Relaxed crystal structures

Yb3Ga2Si3O12 (Ia-3d), relaxed in r2SCAN:
{"group": "Ia-3d", "cell": {"a": 12.061}, "sites": [["Yb", "24c", 0.125, 0, 0.25], ["Ga", "16a", 0, 0, 0], ["Si", "24d", 0.375, 0, 0.25], ["O", "96h", 0.0398, 0.0474, 0.6539]]}

Y3Ga3Ir2O12 (Ia-3d), relaxed in r2SCAN:
{"group": "Ia-3d", "cell": {"a": 12.401}, "sites": [["Y", "24c", 0.125, 0, 0.25], ["Ir", "16a", 0, 0, 0], ["Ga", "24d", 0.375, 0, 0.25], ["O", "96h", 0.0273, 0.0595, 0.6542]]}

La3Ga3Ir2O12 (Ia-3d), relaxed in r2SCAN:
{"group": "Ia-3d", "cell": {"a": 12.774}, "sites": [["La", "24c", 0.125, 0, 0.25], ["Ir", "16a", 0, 0, 0], ["Ga", "24d", 0.375, 0, 0.25], ["O", "96h", 0.0321, 0.0534, 0.6516]]}

La3Ga3Sb2O12 (Ia-3d), relaxed in r2SCAN:
{"group": "Ia-3d", "cell": {"a": 13.18}, "sites": [["La", "24c", 0.125, 0, 0.25], ["Sb", "16a", 0, 0, 0], ["Ga", "24d", 0.375, 0, 0.25], ["O", "96h", 0.0323, 0.0592, 0.6601]]}

Ga5Sb3O12 (Ia-3d), relaxed in r2SCAN:
{"group": "Ia-3d", "cell": {"a": 12.421}, "sites": [["Sb", "24c", 0.125, 0, 0.25], ["Ga", "16a", 0, 0, 0], ["Ga", "24d", 0.375, 0, 0.25], ["O", "96h", 0.0295, 0.0525, 0.6486]]}

Ag3Ga3W2O12 (Ia-3d), relaxed in r2SCAN:
{"group": "Ia-3d", "cell": {"a": 12.596}, "sites": [["Ag", "24c", 0.125, 0, 0.25], ["W", "16a", 0, 0, 0], ["Ga", "24d", 0.375, 0, 0.25], ["O", "96h", 0.0341, 0.0412, 0.6428]]}

La3Bi2Ga3O12 (Ia-3d), relaxed in r2SCAN:
{"group": "Ia-3d", "cell": {"a": 13.277}, "sites": [["La", "24c", 0.125, 0, 0.25], ["Bi", "16a", 0, 0, 0], ["Ga", "24d", 0.375, 0, 0.25], ["O", "96h", 0.0326, 0.0609, 0.6628]]}

La3Bi2Ga3O12 (Ia-3d), relaxed in r2SCANh:
{"group": "Ia-3d", "cell": {"a": 13.249}, "sites": [["La", "24c", 0.125, 0, 0.25], ["Bi", "16a", 0, 0, 0], ["Ga", "24d", 0.375, 0, 0.25], ["O", "96h", 0.0327, 0.0607, 0.6627]]}

Ac3Bi2Ga3O12 (Ia-3d), relaxed in r2SCAN:
{"group": "Ia-3d", "cell": {"a": 13.496}, "sites": [["Ac", "24c", 0.125, 0, 0.25], ["Bi", "16a", 0, 0, 0], ["Ga", "24d", 0.375, 0, 0.25], ["O", "96h", 0.0347, 0.0583, 0.6616]]}

La3Bi2Ga3O12 (P1), relaxed in r2SCAN:
{"group": "P1", "cell": {"a": 5.511, "b": 6.081, "c": 8.161, "alpha": 92.36, "beta": 89.57, "gamma": 90.09}, "sites": [["Bi", "1a", 0.51, 0.01, 0.008], ["Ga", "1a", -0.0018, 0.5156, -0.0407], ["Ga", "1a", 0.4909, -0.0387, 0.5074], ["Ga", "1a", -0.0063, 0.5589, 0.4906], ["Bi", "1a", 1.0135, 0.115, 0.306], ["La", "1a", 0.0186, 0.9528, 0.7523], ["La", "1a", 0.5366, 0.5645, 0.2371], ["La", "1a", 0.4864, 0.4398, 0.7321], ["O", "1a", 0.1225, 0.4691, 0.2743], ["O", "1a", 0.9112, 0.553, 0.724], ["O", "1a", 0.4179, 0.9591, 0.2796], ["O", "1a", 0.5955, 0.0389, 0.7235], ["O", "1a", 0.7122, 0.3562, 0.0167], ["O", "1a", 0.2923, 0.6944, 0.9383], ["O", "1a", 0.8246, 0.7906, 0.0283], ["O", "1a", 0.1853, 0.2525, 0.9138], ["O", "1a", 0.8089, 0.8221, 0.4533], ["O", "1a", 0.3018, 0.7017, 0.5524], ["O", "1a", 0.2118, 0.1688, 0.5366], ["O", "1a", 0.7345, 0.3412, 0.4418]]}

La3Bi2Ga3O12 (I41/acd), relaxed in r2SCAN:
{"group": "I4_1/acd", "origin": 2, "cell": {"a": 13.325, "c": 13.276}, "sites": [["La", "8b", 0, 0.25, 0.125], ["Bi", "16e", 0.1304, 0, 0.25], ["La", "16c", 0, 0, 0], ["Ga", "8a", 0, 0.25, 0.375], ["Ga", "16e", 0.3773, 0, 0.25], ["O", "32g", -0.0333, 0.0633, 0.1639], ["O", "32g", 0.1666, -0.031, 0.0612], ["O", "32g", 0.0619, 0.1633, -0.0338]]}
